Relaxed structures from a DFT study of P substituting for Ni at the coincidence interface of NiAl(110) with O-terminated α-quartz SiO2(0001)

They can include metastable forms and reference structures, such as a clean host or a free molecule. Learned potentials proposed many of the starting structures, and made any amorphous part.

A slab (Al92Ni91O96PSi40, net moment 1.9 μB), relaxed in r2SCAN with the first 54 atoms held:
320
Lattice="8.5906 0 0 0 20.2483 0 0 0 36.5" pbc="T T F"
Si 1.721 12.199 15.049
O 2.204 10.683 15.067
Si 1.805 7.101 15.336
Si 5.924 9.851 15.316
Si 1.688 17.089 15.341
Si 6.051 14.707 15.378
Si 6.151 19.43 15.353
Si 1.35 2.234 15.541
Si 5.831 4.633 15.468
O 5.475 0.411 16.125
O 1.165 8.38 16.137
O 6.087 8.532 16.229
O 5.422 11.062 16.289
O 6.557 13.489 16.318
O 2.344 15.921 16.283
O 1.01 3.581 16.354
O 2.326 6.003 16.386
O 5.229 15.69 16.383
O 0.728 17.831 16.438
O 6.41 18.176 16.367
O 6.87 3.853 16.504
Al 2.36 9.73 16.47
O 1.416 0.973 16.603
O 4.889 5.296 16.65
O 1.46 12.817 16.575
Al 8.49 4.444 17.481
Al 3.287 5 17.531
Al 5.874 12.322 17.498
Al 5.809 16.915 17.548
Al 3.006 16.685 17.829
Al 0.069 16.781 17.811
Al 0.117 0.612 17.944
Al 2.833 0.674 17.907
Al 5.644 0.659 17.853
Al 0.334 8.46 17.875
Al 0.188 12.48 17.932
Al 2.891 12.56 17.924
Ni 1.487 14.754 17.912
Al 5.774 8.43 17.958
Ni 4.417 14.513 18.017
Ni 7.367 14.653 18.017
Al 5.869 4.613 18.116
Ni 4.17 10.477 18.078
Ni 1.561 18.764 18.133
Ni 7.201 18.951 18.122
Ni 7.101 2.482 18.219
Ni 1.925 3.15 18.195
Ni 1.363 6.28 18.234
Ni 4.206 18.799 18.171
Ni 4.3 2.659 18.31
Ni 7.466 6.517 18.319
Ni 7.521 10.481 18.267
Ni 2.962 8.428 18.371
Ni 1.549 10.507 18.466
O 3.622 18.618 6.503
O 4.512 12.82 6.593
O 8.095 16.005 6.606
O 0.291 10.148 6.721
O 0.007 0.394 6.843
O 4.613 2.854 6.846
O 8.556 5.291 6.85
O 4.348 7.27 6.87
O 5.25 11.878 7.676
O 0.922 4.361 7.766
O 5.013 16.922 7.789
O 0.91 19.724 7.815
O 5.272 1.83 7.908
O 0.964 9.303 7.92
Si 7.527 16.322 8.05
Si 3.849 18.121 8.016
O 5.217 6.63 8.069
Si 4.049 12.871 8.142
Si 8.335 10.337 8.232
O 6.293 17.475 8.169
Si 8.287 0.368 8.429
Si 4.066 2.82 8.366
Si 8.296 5.2 8.44
Si 3.971 7.627 8.402
O 2.628 12.288 8.579
O 6.915 9.772 8.677
O 6.962 14.954 8.743
O 2.579 17.402 8.697
O 2.62 2.279 8.757
O 7.056 4.423 9.072
O 2.668 7.04 9.104
O 4.365 9.04 9.066
O 0.114 11.644 9.105
O 4.422 14.1 9.107
O 8.553 17.044 9.091
O 4.403 19.227 9.071
O 7.015 19.919 9.058
O 0.128 1.599 9.385
O 4.447 3.979 9.425
O 0.092 6.422 9.422
Si 5.734 9.573 9.749
Si 1.528 12.128 9.747
Si 5.807 14.618 9.796
Si 1.383 17.334 9.763
Si 5.694 19.638 9.93
Si 1.564 2.074 9.953
Si 5.845 4.386 10.131
Si 1.427 6.997 10.13
O 5.403 10.953 10.513
O 1.347 13.517 10.526
O 1.288 18.724 10.611
O 5.352 0.793 10.682
O 1.101 8.476 10.689
O 5.47 15.914 10.69
O 1.326 3.46 10.763
O 5.668 5.838 10.815
O 6.235 8.461 10.813
O 2.006 10.985 10.789
O 6.306 13.432 10.78
O 1.713 16.149 10.815
O 2.147 0.958 10.963
O 5.999 18.516 11.059
O 6.157 3.275 11.268
O 1.823 5.998 11.356
Si 1.654 9.666 11.635
Si 5.829 12.111 11.556
Si 1.589 14.736 11.551
Si 6.063 7.13 11.69
Si 5.788 17.074 11.747
Si 1.778 19.813 11.689
Si 5.725 1.824 11.849
Si 1.515 4.523 11.953
O 3.014 9.156 12.33
O 2.978 14.537 12.372
O 7.461 6.892 12.469
O 7.064 11.632 12.46
O 4.531 12.421 12.476
O 0.285 14.746 12.535
O 3.07 19.315 12.512
O 7.15 16.767 12.577
O 4.382 2.006 12.743
O 0.517 10.004 12.728
O 4.487 17.105 12.73
O 0.581 20.116 12.73
O 6.929 1.28 12.766
O 0.125 4.592 12.815
O 4.872 7.339 12.763
O 2.749 4.112 12.925
Si 3.886 13.626 13.338
Si 3.948 8.473 13.431
Si 8.174 15.881 13.444
Si 8.121 11.024 13.493
Si 3.876 18.368 13.533
Si 8.121 0.66 13.641
Si 8.047 5.869 13.561
Si 3.683 3.058 13.72
O 0.822 16.733 14.042
O 4.851 9.607 14.132
O 5.102 14.36 14.113
O 5.176 19.108 14.118
O 0.358 12.251 14.18
O 0.23 1.899 14.435
O 0.664 6.548 14.374
O 4.873 3.827 14.5
O 2.901 13.115 14.5
O 6.825 5.527 14.576
O 3.068 7.731 14.569
O 7.354 10.218 14.659
O 7.587 19.859 14.744
O 2.796 2.309 14.84
O 7.402 15.331 14.755
O 2.925 17.975 14.787
Ni 7.176 16.69 19.715
Ni 4.482 12.615 19.766
Ni 7.212 12.611 19.825
Ni 1.525 16.65 19.848
Ni 4.455 16.677 19.776
Ni 7.223 0.532 19.931
Al 0.117 14.619 19.904
Al 2.966 14.635 19.872
Al 5.853 14.644 19.903
Ni 1.516 0.436 19.994
Ni 4.362 0.491 20.001
Al 0.158 2.539 19.963
Ni 7.339 4.528 20.021
Ni 4.299 4.554 20.016
Al 5.813 6.527 20.04
Al 2.99 6.612 20.005
Ni 7.272 8.549 19.994
Al 5.835 10.587 19.978
Ni 1.552 12.592 20.018
Al 0.062 18.698 19.987
Al 5.802 18.742 19.993
Al 5.796 2.543 20.131
Ni 1.558 4.577 20.136
Ni 4.518 8.578 20.126
Al 2.921 18.69 20.058
Al 2.914 2.476 20.177
Al 0.155 6.569 20.218
Ni 1.478 8.591 20.243
Al 0.077 10.594 20.236
Al 3.061 10.557 20.167
Ni 1.546 14.633 21.884
Ni 7.24 14.646 21.932
Ni 4.418 14.658 21.899
Al 0.065 16.652 21.895
Al 2.981 16.654 21.902
Al 5.837 16.674 21.909
Al 0.077 0.471 22.018
Al 5.83 0.474 22.032
Ni 7.287 2.495 22.026
Ni 4.405 6.535 22.048
Al 0.078 12.637 22.01
Al 3.019 12.632 21.99
Al 5.821 12.635 21.952
Ni 1.489 18.674 22.014
Ni 4.405 18.684 22.003
Ni 7.249 18.693 22.01
Al 2.945 0.458 22.059
Ni 1.486 2.491 22.089
Ni 4.386 2.494 22.095
Al 0.106 4.524 22.111
Al 2.962 4.527 22.123
Al 5.829 4.517 22.068
Ni 7.231 6.516 22.098
Ni 1.589 6.557 22.134
Al 2.998 8.568 22.129
Al 5.864 8.556 22.102
Ni 1.573 10.606 22.13
Ni 4.455 10.594 22.109
Ni 7.199 10.618 22.1
Al 0.075 8.569 22.152
Al 0.107 14.637 23.946
Al 2.97 14.646 23.942
Ni 1.534 16.66 23.895
Ni 1.564 12.611 24.02
Ni 7.216 12.625 24.038
Al 5.818 14.656 23.965
Ni 4.408 16.682 23.97
Ni 7.237 16.669 24.006
Al 0.1 18.695 24.022
Al 2.941 18.699 24.01
Al 5.83 18.692 24.028
Ni 1.507 0.488 24.071
Ni 4.413 0.473 24.066
Ni 7.252 0.467 24.088
Al 0.089 2.506 24.101
Al 2.943 2.497 24.104
Al 5.849 2.486 24.089
Ni 4.414 4.494 24.124
Al 2.995 6.54 24.143
Al 5.816 6.537 24.134
Al 0.1 6.551 24.122
Ni 4.418 8.562 24.129
Ni 7.259 8.571 24.145
Al 0.093 10.602 24.088
Al 2.985 10.596 24.102
Al 5.834 10.604 24.121
Ni 4.418 12.619 24.084
Ni 1.524 4.539 24.15
Ni 7.255 4.526 24.155
Ni 1.534 8.575 24.157
Ni 7.288 14.676 25.946
Al 0.185 16.655 25.917
Al 2.918 16.684 25.95
Al 0.094 12.63 25.984
Ni 1.553 14.624 25.976
Ni 4.342 14.676 25.953
Ni 7.306 18.642 26.016
Ni 4.347 18.692 25.97
Al 0.088 0.485 26.107
Al 2.976 0.48 26.065
Ni 1.5 2.49 26.137
Ni 4.418 2.468 26.075
Ni 7.264 2.515 26.106
Al 2.973 4.509 26.137
Ni 1.565 6.561 26.124
Ni 7.241 6.554 26.13
Al 2.985 8.589 26.135
Al 5.818 8.584 26.136
Ni 1.52 10.594 26.095
Ni 4.407 10.611 26.087
Ni 7.261 10.613 26.096
Al 2.991 12.612 26.104
Al 5.782 16.663 26.105
Ni 1.523 18.733 26.088
Al 5.877 0.398 26.171
Al 5.811 4.536 26.166
Al 0.106 4.556 26.173
Ni 4.389 6.562 26.199
Al 0.097 8.549 26.177
Al 5.779 12.707 26.197
Ni 1.471 12.632 27.92
Ni 7.35 12.612 27.935
Ni 5.883 14.75 27.939
Ni 7.483 16.693 27.854
Ni 4.386 0.508 28.037
Ni 4.159 16.535 27.951
Ni 1.501 16.679 28.007
Ni 5.739 18.515 27.969
Ni 1.652 0.449 28.057
Al 5.762 2.523 28.103
Ni 1.554 4.475 28.055
Ni 7.265 4.451 28.139
Ni 0.106 6.465 28.099
Ni 1.56 8.636 28.083
Ni 4.385 8.668 28.07
Ni 7.238 8.66 28.085
Al 5.84 10.655 28.149
Al 2.97 14.537 28.085
Al 0.068 14.596 28.051
Al 3.096 18.667 28.141
Al 0.055 18.789 28.096
Al 0.084 2.446 28.245
Al 2.99 2.519 28.202
Ni 4.351 4.631 28.159
Al 5.915 6.649 28.221
Al 0.11 10.654 28.215
Al 2.95 10.676 28.157
Al 2.856 6.594 28.271
Al 6.489 0.104 29.095
Al 5.869 16.678 29.533
P 0.133 0.431 29.718
Al 0.093 7.988 29.785
Al 0.023 16.688 29.944
Al 5.834 4.534 29.983

A slab (Al92Ni92O96Si40, net moment 1.9 μB), relaxed in r2SCAN with the first 54 atoms held:
320
Lattice="8.5906 0 0 0 20.2483 0 0 0 36.5" pbc="T T F"
Si 1.721 12.199 15.049
O 2.204 10.683 15.067
Si 1.805 7.101 15.336
Si 5.924 9.851 15.316
Si 1.688 17.089 15.341
Si 6.051 14.707 15.378
Si 6.151 19.43 15.353
Si 1.35 2.234 15.541
Si 5.831 4.633 15.468
O 5.475 0.411 16.125
O 1.165 8.38 16.137
O 6.087 8.532 16.229
O 5.422 11.062 16.289
O 6.557 13.489 16.318
O 2.344 15.921 16.283
O 1.01 3.581 16.354
O 2.326 6.003 16.386
O 5.229 15.69 16.383
O 0.728 17.831 16.438
O 6.41 18.176 16.367
O 6.87 3.853 16.504
Al 2.36 9.73 16.47
O 1.416 0.973 16.603
O 4.889 5.296 16.65
O 1.46 12.817 16.575
Al 8.49 4.444 17.481
Al 3.287 5 17.531
Al 5.874 12.322 17.498
Al 5.809 16.915 17.548
Al 3.006 16.685 17.829
Al 0.069 16.781 17.811
Al 0.117 0.612 17.944
Al 2.833 0.674 17.907
Al 5.644 0.659 17.853
Al 0.334 8.46 17.875
Al 0.188 12.48 17.932
Al 2.891 12.56 17.924
Ni 1.487 14.754 17.912
Al 5.774 8.43 17.958
Ni 4.417 14.513 18.017
Ni 7.367 14.653 18.017
Al 5.869 4.613 18.116
Ni 4.17 10.477 18.078
Ni 1.561 18.764 18.133
Ni 7.201 18.951 18.122
Ni 7.101 2.482 18.219
Ni 1.925 3.15 18.195
Ni 1.363 6.28 18.234
Ni 4.206 18.799 18.171
Ni 4.3 2.659 18.31
Ni 7.466 6.517 18.319
Ni 7.521 10.481 18.267
Ni 2.962 8.428 18.371
Ni 1.549 10.507 18.466
O 3.617 18.617 6.503
O 4.514 12.818 6.594
O 8.095 16.004 6.607
O 0.29 10.148 6.721
O 0.012 0.395 6.843
O 4.611 2.855 6.845
O 8.556 5.293 6.849
O 4.348 7.269 6.87
O 5.25 11.876 7.678
O 0.921 4.362 7.764
O 5.013 16.924 7.787
O 0.913 19.726 7.818
O 5.271 1.83 7.906
O 0.965 9.303 7.918
Si 3.849 18.122 8.016
O 5.217 6.63 8.069
Si 4.049 12.87 8.143
Si 7.526 16.322 8.05
Si 8.335 10.337 8.232
O 6.292 17.475 8.17
Si 8.288 0.369 8.429
Si 4.066 2.82 8.365
Si 8.296 5.201 8.44
Si 3.971 7.626 8.402
O 2.627 12.288 8.578
O 6.916 9.77 8.677
O 6.961 14.954 8.742
O 2.58 17.402 8.699
O 2.62 2.28 8.757
O 7.056 4.423 9.072
O 2.669 7.039 9.105
O 4.365 9.04 9.066
O 0.114 11.643 9.105
O 4.422 14.1 9.108
O 8.553 17.043 9.09
O 4.404 19.228 9.07
O 7.015 19.92 9.055
O 0.128 1.6 9.386
O 4.447 3.98 9.424
O 0.092 6.423 9.422
Si 5.734 9.573 9.749
Si 1.528 12.128 9.747
Si 5.806 14.618 9.796
Si 1.382 17.335 9.764
Si 5.695 19.638 9.928
Si 1.564 2.074 9.953
Si 5.845 4.386 10.13
Si 1.427 6.998 10.13
O 5.403 10.952 10.513
O 1.347 13.518 10.525
O 1.286 18.724 10.612
O 5.353 0.791 10.682
O 1.101 8.476 10.688
O 5.47 15.912 10.691
O 1.327 3.46 10.763
O 5.668 5.838 10.816
O 6.234 8.461 10.813
O 2.007 10.986 10.79
O 6.306 13.432 10.78
O 1.712 16.149 10.815
O 2.147 0.958 10.962
O 6.001 18.515 11.056
O 6.156 3.274 11.267
O 1.823 5.999 11.357
Si 1.655 9.666 11.635
Si 5.829 12.111 11.555
Si 1.588 14.736 11.551
Si 6.063 7.129 11.69
Si 5.788 17.074 11.746
Si 1.777 19.814 11.689
Si 5.725 1.823 11.849
Si 1.515 4.524 11.954
O 3.014 9.156 12.33
O 2.977 14.537 12.372
O 7.461 6.892 12.469
O 7.064 11.631 12.461
O 4.531 12.421 12.476
O 0.285 14.746 12.535
O 3.07 19.316 12.513
O 7.151 16.767 12.577
O 4.381 2.006 12.743
O 0.517 10.004 12.728
O 4.488 17.107 12.729
O 0.58 20.117 12.729
O 6.928 1.281 12.767
O 0.125 4.592 12.815
O 4.872 7.339 12.763
O 2.749 4.113 12.926
Si 3.886 13.626 13.338
Si 3.948 8.473 13.431
Si 8.174 15.881 13.443
Si 8.122 11.024 13.493
Si 3.876 18.369 13.533
Si 8.121 0.661 13.641
Si 8.047 5.869 13.562
Si 3.683 3.058 13.719
O 0.822 16.733 14.042
O 4.851 9.607 14.132
O 5.102 14.36 14.113
O 5.176 19.108 14.118
O 0.359 12.251 14.18
O 0.23 1.9 14.435
O 0.664 6.548 14.374
O 4.874 3.826 14.5
O 2.901 13.115 14.5
O 6.825 5.527 14.576
O 3.068 7.731 14.569
O 7.354 10.218 14.66
O 7.587 19.859 14.744
O 2.796 2.309 14.84
O 7.402 15.331 14.755
O 2.925 17.974 14.787
Ni 7.176 16.69 19.714
Ni 4.482 12.614 19.766
Ni 7.212 12.614 19.825
Ni 1.526 16.65 19.847
Ni 4.454 16.679 19.776
Ni 7.223 0.533 19.93
Al 0.116 14.621 19.904
Al 2.967 14.636 19.871
Al 5.851 14.646 19.902
Ni 1.516 0.438 19.993
Ni 4.362 0.494 19.997
Al 0.158 2.54 19.961
Ni 7.34 4.53 20.023
Ni 4.299 4.555 20.016
Al 5.812 6.528 20.039
Al 2.99 6.613 20.005
Ni 7.272 8.547 19.996
Al 5.836 10.588 19.98
Ni 1.552 12.594 20.017
Al 0.062 18.699 19.987
Al 5.803 18.743 19.994
Al 5.797 2.545 20.13
Ni 1.558 4.579 20.137
Ni 4.518 8.581 20.125
Al 2.92 18.692 20.059
Al 2.913 2.479 20.178
Al 0.156 6.571 20.218
Ni 1.479 8.594 20.245
Al 0.076 10.595 20.237
Al 3.061 10.559 20.167
Ni 1.547 14.634 21.881
Ni 7.237 14.65 21.93
Ni 4.417 14.661 21.898
Al 0.066 16.655 21.894
Al 2.98 16.658 21.901
Al 5.834 16.677 21.908
Al 0.076 0.474 22.014
Al 5.834 0.477 22.027
Ni 7.288 2.502 22.028
Ni 4.405 6.539 22.049
Al 0.077 12.641 22.009
Al 3.019 12.634 21.989
Al 5.819 12.638 21.953
Ni 1.486 18.679 22.017
Ni 4.407 18.688 22.002
Ni 7.25 18.696 22.014
Al 2.945 0.461 22.058
Ni 1.482 2.495 22.09
Ni 4.39 2.496 22.09
Al 0.107 4.529 22.113
Al 2.965 4.529 22.122
Al 5.826 4.521 22.069
Ni 7.23 6.519 22.099
Ni 1.591 6.559 22.135
Al 2.999 8.571 22.13
Al 5.863 8.561 22.103
Ni 1.572 10.611 22.133
Ni 4.455 10.598 22.108
Ni 7.199 10.623 22.106
Al 0.075 8.572 22.153
Al 0.105 14.64 23.941
Al 2.969 14.649 23.939
Ni 1.535 16.661 23.894
Ni 4.431 0.474 24.048
Ni 1.564 12.613 24.019
Ni 7.215 12.63 24.04
Al 5.815 14.659 23.965
Ni 4.403 16.686 23.972
Ni 7.238 16.667 23.995
Al 0.098 18.697 24.029
Al 2.942 18.703 24.007
Al 5.829 18.693 24.03
Ni 1.492 0.494 24.068
Ni 7.257 0.474 24.087
Al 0.087 2.516 24.107
Al 2.951 2.499 24.094
Al 5.847 2.492 24.093
Ni 1.53 4.544 24.15
Ni 4.413 4.498 24.132
Ni 7.253 4.54 24.149
Al 2.996 6.545 24.145
Al 5.814 6.543 24.136
Al 0.102 6.555 24.122
Ni 4.417 8.566 24.13
Ni 7.258 8.575 24.146
Al 0.092 10.605 24.091
Al 2.986 10.599 24.104
Al 5.832 10.608 24.123
Ni 4.415 12.624 24.088
Ni 1.537 8.581 24.157
Ni 7.294 14.67 25.941
Al 0.183 16.66 25.918
Al 3.003 0.479 26.011
Al 0.093 12.632 25.985
Ni 1.545 14.62 25.961
Ni 4.335 14.68 25.954
Al 2.909 16.686 25.954
Ni 7.301 18.639 26.017
Ni 4.342 18.686 25.981
Al 0.076 0.492 26.121
Ni 1.521 2.489 26.124
Ni 4.412 2.478 26.09
Ni 7.258 2.519 26.106
Al 2.97 4.512 26.145
Ni 1.56 6.566 26.122
Ni 7.245 6.559 26.125
Al 2.985 8.591 26.138
Al 5.817 8.586 26.138
Ni 1.52 10.598 26.098
Ni 4.407 10.613 26.09
Ni 7.26 10.616 26.099
Al 2.99 12.614 26.108
Al 5.779 16.659 26.095
Ni 1.526 18.741 26.088
Al 5.876 0.399 26.169
Al 0.109 4.55 26.175
Al 5.815 4.539 26.171
Ni 4.39 6.56 26.205
Al 0.098 8.554 26.177
Al 5.776 12.709 26.197
Ni 7.463 16.68 27.84
Ni 1.465 12.641 27.922
Ni 7.351 12.62 27.933
Ni 5.876 14.741 27.93
Ni 4.157 16.546 27.948
Ni 1.715 0.453 27.953
Ni 4.377 0.501 28.02
Ni 1.489 16.691 28.012
Ni 5.736 18.507 27.967
Al 5.772 2.512 28.116
Ni 1.557 4.474 28.06
Ni 7.264 4.45 28.137
Ni 0.106 6.46 28.098
Ni 1.558 8.635 28.086
Ni 4.385 8.668 28.073
Ni 7.24 8.659 28.085
Al 0.067 14.613 28.07
Al 2.955 14.555 28.081
Al 0.036 18.823 28.093
Al 0.091 2.416 28.235
Al 2.977 2.507 28.239
Ni 4.351 4.615 28.165
Al 5.919 6.646 28.217
Al 0.109 10.657 28.217
Al 2.947 10.678 28.16
Al 5.842 10.656 28.15
Al 3.078 18.673 28.169
Al 2.856 6.59 28.27
Al 6.479 0.094 29.127
Al 5.861 16.644 29.535
Ni 0.078 0.425 29.605
Al 0.091 7.98 29.787
Al 8.584 16.822 29.941
Al 5.837 4.541 29.987

A slab (Al92Ni91O96PSi40, net moment 1.6 μB), relaxed in r2SCAN with the first 54 atoms held:
320
Lattice="8.5906 0 0 0 20.2483 0 0 0 36.5" pbc="T T F"
Si 1.721 12.199 15.049
O 2.204 10.683 15.067
Si 1.805 7.101 15.336
Si 5.924 9.851 15.316
Si 1.688 17.089 15.341
Si 6.051 14.707 15.378
Si 6.151 19.43 15.353
Si 1.35 2.234 15.541
Si 5.831 4.633 15.468
O 5.475 0.411 16.125
O 1.165 8.38 16.137
O 6.087 8.532 16.229
O 5.422 11.062 16.289
O 6.557 13.489 16.318
O 2.344 15.921 16.283
O 1.01 3.581 16.354
O 2.326 6.003 16.386
O 5.229 15.69 16.383
O 0.728 17.831 16.438
O 6.41 18.176 16.367
O 6.87 3.853 16.504
Al 2.36 9.73 16.47
O 1.416 0.973 16.603
O 4.889 5.296 16.65
O 1.46 12.817 16.575
Al 8.49 4.444 17.481
Al 3.287 5 17.531
Al 5.874 12.322 17.498
Al 5.809 16.915 17.548
Al 3.006 16.685 17.829
Al 0.069 16.781 17.811
Al 0.117 0.612 17.944
Al 2.833 0.674 17.907
Al 5.644 0.659 17.853
Al 0.334 8.46 17.875
Al 0.188 12.48 17.932
Al 2.891 12.56 17.924
Ni 1.487 14.754 17.912
Al 5.774 8.43 17.958
Ni 4.417 14.513 18.017
Ni 7.367 14.653 18.017
Al 5.869 4.613 18.116
Ni 4.17 10.477 18.078
Ni 1.561 18.764 18.133
Ni 7.201 18.951 18.122
Ni 7.101 2.482 18.219
Ni 1.925 3.15 18.195
Ni 1.363 6.28 18.234
Ni 4.206 18.799 18.171
Ni 4.3 2.659 18.31
Ni 7.466 6.517 18.319
Ni 7.521 10.481 18.267
Ni 2.962 8.428 18.371
Ni 1.549 10.507 18.466
O 3.62 18.617 6.502
O 4.516 12.815 6.594
O 8.094 16.004 6.605
O 0.291 10.149 6.72
O 0.006 0.394 6.843
O 4.615 2.852 6.846
O 8.559 5.29 6.849
O 4.348 7.269 6.869
O 5.254 11.876 7.679
O 0.924 4.361 7.766
O 5.015 16.924 7.786
O 0.912 19.725 7.815
O 5.274 1.828 7.908
O 0.966 9.305 7.917
Si 7.528 16.323 8.05
Si 3.851 18.122 8.015
O 5.217 6.63 8.068
Si 4.051 12.869 8.143
Si 8.336 10.338 8.232
O 6.294 17.475 8.17
Si 8.288 0.369 8.43
Si 4.068 2.818 8.366
Si 8.297 5.2 8.44
Si 3.971 7.627 8.401
O 2.63 12.287 8.58
O 6.917 9.771 8.678
O 6.963 14.954 8.743
O 2.582 17.401 8.698
O 2.622 2.278 8.757
O 7.056 4.423 9.071
O 2.669 7.041 9.104
O 4.366 9.041 9.064
O 0.116 11.645 9.104
O 4.424 14.101 9.105
O 8.555 17.044 9.089
O 4.405 19.228 9.068
O 7.018 19.918 9.061
O 0.129 1.601 9.385
O 4.448 3.979 9.424
O 0.093 6.423 9.421
Si 5.735 9.573 9.748
Si 1.53 12.128 9.747
Si 5.807 14.619 9.795
Si 1.384 17.335 9.763
Si 5.695 19.638 9.93
Si 1.565 2.074 9.953
Si 5.846 4.386 10.13
Si 1.427 6.998 10.13
O 5.404 10.952 10.513
O 1.348 13.519 10.524
O 1.289 18.726 10.61
O 5.352 0.792 10.682
O 1.101 8.476 10.689
O 5.47 15.914 10.69
O 1.328 3.461 10.761
O 5.669 5.837 10.816
O 6.234 8.46 10.813
O 2.006 10.987 10.79
O 6.306 13.432 10.78
O 1.713 16.15 10.816
O 2.146 0.96 10.964
O 5.998 18.515 11.059
O 6.158 3.274 11.267
O 1.823 5.999 11.356
Si 1.654 9.666 11.635
Si 5.829 12.111 11.555
Si 1.589 14.737 11.551
Si 6.063 7.129 11.689
Si 5.787 17.074 11.747
Si 1.778 19.813 11.689
Si 5.726 1.823 11.849
Si 1.516 4.524 11.953
O 3.014 9.157 12.33
O 2.978 14.537 12.372
O 7.461 6.893 12.469
O 7.064 11.632 12.46
O 4.531 12.421 12.476
O 0.285 14.746 12.534
O 3.071 19.315 12.512
O 7.15 16.767 12.577
O 4.382 2.006 12.743
O 0.517 10.003 12.728
O 4.487 17.105 12.731
O 0.581 20.115 12.73
O 6.93 1.279 12.765
O 0.125 4.592 12.814
O 4.872 7.339 12.762
O 2.749 4.112 12.925
Si 3.886 13.626 13.338
Si 3.948 8.473 13.431
Si 8.174 15.881 13.443
Si 8.121 11.024 13.493
Si 3.876 18.368 13.533
Si 8.122 0.66 13.641
Si 8.047 5.869 13.561
Si 3.683 3.058 13.719
O 0.822 16.733 14.042
O 4.851 9.607 14.132
O 5.102 14.36 14.113
O 5.176 19.107 14.118
O 0.358 12.252 14.18
O 0.23 1.899 14.435
O 0.664 6.548 14.374
O 4.873 3.827 14.499
O 2.901 13.115 14.5
O 6.825 5.526 14.576
O 3.068 7.731 14.569
O 7.354 10.219 14.66
O 7.587 19.859 14.744
O 2.796 2.309 14.84
O 7.402 15.331 14.755
O 2.925 17.975 14.787
Ni 7.177 16.693 19.722
Ni 4.483 12.621 19.763
Ni 7.215 12.612 19.835
Ni 1.525 16.653 19.849
Ni 4.454 16.677 19.779
Ni 7.22 0.532 19.928
Al 0.119 14.622 19.906
Al 2.963 14.637 19.871
Al 5.854 14.646 19.9
Ni 1.518 0.437 19.989
Ni 4.36 0.492 19.996
Al 0.157 2.538 19.962
Ni 7.344 4.53 20.014
Ni 4.299 4.556 20.014
Al 5.813 6.529 20.037
Al 2.988 6.613 20.004
Ni 7.272 8.549 19.998
Al 5.832 10.59 19.98
Ni 1.553 12.593 20.021
Al 0.062 18.7 19.987
Al 5.8 18.743 19.993
Al 5.796 2.544 20.131
Ni 1.554 4.579 20.129
Ni 4.518 8.579 20.124
Al 2.921 18.689 20.059
Al 2.913 2.479 20.176
Al 0.158 6.576 20.215
Ni 1.481 8.598 20.246
Al 0.078 10.597 20.238
Al 3.066 10.562 20.168
Ni 1.548 14.635 21.889
Ni 7.239 14.644 21.928
Ni 4.418 14.66 21.888
Al 0.068 16.655 21.901
Al 2.978 16.656 21.906
Al 5.835 16.674 21.913
Al 0.077 0.472 22.004
Al 5.82 0.477 22.027
Ni 7.283 2.5 22.035
Ni 4.406 6.534 22.04
Al 0.081 12.64 22.017
Al 3.022 12.636 21.996
Al 5.815 12.637 21.958
Ni 1.49 18.678 22.017
Ni 4.404 18.677 22
Ni 7.243 18.694 22.012
Al 2.95 0.46 22.053
Ni 1.485 2.493 22.088
Ni 4.386 2.504 22.092
Al 0.107 4.528 22.102
Al 2.954 4.533 22.113
Al 5.834 4.524 22.059
Ni 7.237 6.53 22.095
Ni 1.583 6.567 22.135
Al 3.007 8.57 22.13
Al 5.856 8.562 22.104
Ni 1.585 10.615 22.128
Ni 4.452 10.595 22.12
Ni 7.192 10.627 22.099
Al 0.077 8.58 22.152
Al 2.974 14.647 23.947
Ni 1.538 16.663 23.907
Ni 1.509 0.485 24.045
Ni 7.253 0.47 24.047
Ni 1.569 12.608 24.033
Ni 7.214 12.629 24.046
Al 0.106 14.642 23.95
Al 5.816 14.658 23.963
Ni 4.406 16.688 23.975
Ni 7.233 16.67 24.001
Al 0.094 18.694 24.024
Al 2.952 18.702 24.012
Al 5.819 18.699 24.036
Ni 4.403 0.5 24.076
Al 0.094 2.508 24.108
Al 2.943 2.507 24.096
Al 5.842 2.497 24.096
Ni 1.511 4.543 24.145
Ni 4.408 4.511 24.092
Ni 7.274 4.536 24.134
Al 2.98 6.545 24.132
Al 5.826 6.541 24.121
Al 0.109 6.558 24.139
Ni 1.549 8.585 24.147
Ni 7.255 8.579 24.132
Al 0.095 10.611 24.078
Al 2.994 10.599 24.111
Al 5.832 10.604 24.13
Ni 4.421 12.619 24.102
Ni 4.415 8.55 24.159
Ni 7.284 14.675 25.949
Al 0.179 16.662 25.928
Al 0.096 12.634 25.994
Ni 1.548 14.621 25.974
Ni 4.354 14.684 25.958
Al 2.914 16.677 25.963
Ni 4.334 18.701 26.021
Ni 7.295 18.662 26.032
Al 5.832 0.414 26.108
Al 0.105 0.479 26.056
Al 2.949 0.484 26.054
Ni 1.537 2.511 26.146
Ni 4.384 2.493 26.116
Ni 7.264 2.485 26.111
Al 2.929 4.527 26.109
Al 5.866 4.528 26.108
Ni 4.384 6.558 26.142
Ni 7.274 6.551 26.146
Al 0.107 8.588 26.132
Al 5.842 8.582 26.149
Ni 1.526 10.608 26.087
Ni 4.411 10.597 26.115
Ni 7.268 10.625 26.092
Al 3.003 12.619 26.122
Al 5.785 16.669 26.095
Ni 1.536 18.722 26.063
Al 0.088 4.526 26.206
Ni 1.548 6.55 26.184
Al 2.97 8.582 26.151
Al 5.781 12.707 26.216
Ni 4.412 4.524 27.93
Ni 1.478 12.628 27.928
Ni 7.363 12.594 27.945
Ni 7.461 16.665 27.855
Ni 1.557 0.477 27.987
Ni 4.346 0.482 28.035
Ni 7.301 0.498 28.025
Ni 5.877 14.754 27.957
Ni 4.185 16.588 27.95
Ni 1.492 16.68 28.032
Ni 5.79 18.542 27.979
Al 5.837 2.454 28.137
Ni 1.524 8.585 28.057
Ni 7.31 8.604 28.054
Ni 4.387 8.678 28.075
Al 0.07 14.59 28.059
Al 2.979 14.575 28.079
Al 0.074 18.771 28.106
Al 0.095 2.495 28.213
Ni 1.519 4.527 28.181
Ni 7.178 4.551 28.231
Al 0.097 6.571 28.243
Al 5.832 6.666 28.181
Al 0.122 10.614 28.24
Al 5.879 10.622 28.155
Al 2.932 10.655 28.163
Al 3.022 18.684 28.172
Al 2.974 2.483 28.295
Al 2.997 6.615 28.329
Al 5.866 16.718 29.571
Al 5.845 20.01 29.705
P 3.1 4.574 29.842
Al 5.528 4.561 29.996
Al 0 16.674 29.951
